Relaxed surfaces of NbCu3S4 (P-43m)

Miller indices refer to the conventional cell with roughly a = 5.4 Å. A slab's termination, or an adsorbate's site, needn't be the most stable one. Unless it was free, the lattice is the bulk crystal's, which may come from another functional.

A (100) slab (18 Cu, 6 Nb and 24 S atoms), relaxed in r2SCAN+rVV10:
48
Lattice="7.6527 0 0 0 7.6527 0 0 0 31.0139" pbc="T T F"
Cu 0 0 7.607
S 3.826 1.859 8.743
S 3.826 5.794 8.743
S 0 1.89 8.757
S 0 5.763 8.757
Nb 3.826 3.826 9.924
Cu 1.968 1.859 10.094
Cu 5.684 1.859 10.094
Cu 1.968 5.794 10.094
Cu 5.684 5.794 10.094
Nb 0 0 10.156
S 1.965 3.826 11.335
S 5.688 3.826 11.335
S 1.89 0 11.475
S 5.762 0 11.475
Cu 3.826 3.826 12.707
Cu 0 0 12.846
S 3.826 1.934 14.129
S 3.826 5.719 14.129
S 0 1.879 14.206
S 0 5.774 14.206
Cu 1.936 1.891 15.507
Cu 5.717 1.891 15.507
Nb 3.826 3.826 15.453
Cu 1.936 5.762 15.507
Cu 5.717 5.762 15.507
Nb 0 0 15.56
S 1.947 3.826 16.808
S 5.705 3.826 16.808
S 1.893 0 16.885
S 5.76 0 16.885
Cu 3.826 3.826 18.168
Cu 0 0 18.307
S 3.826 1.936 19.538
S 3.826 5.717 19.538
S 0 1.862 19.679
S 0 5.791 19.679
Cu 1.968 1.858 20.92
Cu 5.685 1.858 20.92
Nb 3.826 3.826 20.857
Cu 1.968 5.795 20.92
Cu 5.685 5.795 20.92
Nb 0 0 21.09
S 1.968 0 22.27
S 5.685 0 22.27
S 1.936 3.826 22.257
S 5.716 3.826 22.257
Cu 3.826 3.826 23.407

A (110) slab (9 Cu, 3 Nb and 12 S atoms), relaxed in r2SCAN+rVV10:
24
Lattice="5.4113 0 0 0 7.6527 0 0 0 26.2591" pbc="T T F"
S 1.408 3.563 7.362
Cu 0.172 1.787 7.747
Nb 5.405 3.889 9.203
Cu 2.699 3.788 9.285
S 4.02 5.706 9.258
S 4.082 1.922 9.36
S 1.298 3.913 11.128
S 1.308 0.047 11.241
Cu 0.019 2.01 11.225
Cu 5.32 5.786 11.169
Nb 5.39 0.045 13.13
Cu 2.684 0.058 13.13
S 4.073 1.95 13.13
S 4.045 5.818 13.13
S 1.308 0.047 15.018
Cu 0.019 2.01 15.034
S 1.298 3.913 15.131
Cu 5.32 5.786 15.09
S 4.082 1.922 16.899
Cu 2.699 3.788 16.974
S 4.02 5.706 17.001
Nb 5.405 3.889 17.057
Cu 0.172 1.787 18.512
S 1.408 3.563 18.897

A (100) slab (24 Cu, 8 Nb and 32 S atoms), relaxed in r2SCAN+rVV10 with the first 22 atoms held:
64
Lattice="7.6527 0 0 0 7.6527 0 0 0 36.4252" pbc="T T F"
Nb 0 0 15.507
Cu 1.913 1.913 15.507
Cu 5.74 1.913 15.507
Nb 3.826 3.826 15.507
Cu 1.913 5.74 15.507
Cu 5.74 5.74 15.507
S 1.876 0 16.833
S 5.777 0 16.833
S 1.951 3.826 16.833
S 5.702 3.826 16.833
Cu 0 0 18.213
Cu 3.826 3.826 18.213
S 0 1.876 19.592
S 3.826 1.951 19.592
S 3.826 5.702 19.592
S 0 5.777 19.592
Nb 0 0 20.918
Cu 1.913 1.913 20.918
Cu 5.74 1.913 20.918
Nb 3.826 3.826 20.918
Cu 1.913 5.74 20.918
Cu 5.74 5.74 20.918
Cu 0 0 7.592
S 0 1.892 8.744
S 3.826 1.866 8.746
S 0 5.761 8.744
S 3.826 5.786 8.746
Nb 3.826 3.826 9.938
Nb 0 0 10.139
Cu 1.963 1.865 10.091
Cu 5.689 1.865 10.091
Cu 1.963 5.788 10.091
Cu 5.689 5.788 10.091
S 1.964 3.826 11.346
S 5.689 3.826 11.346
S 1.89 0 11.46
S 5.763 0 11.46
Cu 3.826 3.826 12.733
Cu 0 0 12.816
S 0 1.894 14.174
S 3.826 1.947 14.157
S 3.826 5.705 14.157
S 0 5.759 14.174
S 1.879 0 22.268
S 5.774 0 22.268
S 1.932 3.826 22.252
S 5.72 3.826 22.252
Cu 3.826 3.826 23.609
Cu 0 0 23.693
S 3.826 1.936 24.965
S 3.826 5.717 24.965
S 0 1.862 25.08
S 0 5.791 25.08
Cu 1.962 1.863 26.335
Cu 5.691 1.863 26.335
Nb 3.826 3.826 26.287
Cu 1.962 5.79 26.335
Cu 5.691 5.79 26.335
Nb 0 0 26.487
S 1.96 0 27.679
S 5.693 0 27.679
S 1.934 3.826 27.681
S 5.718 3.826 27.681
Cu 3.826 3.826 28.833
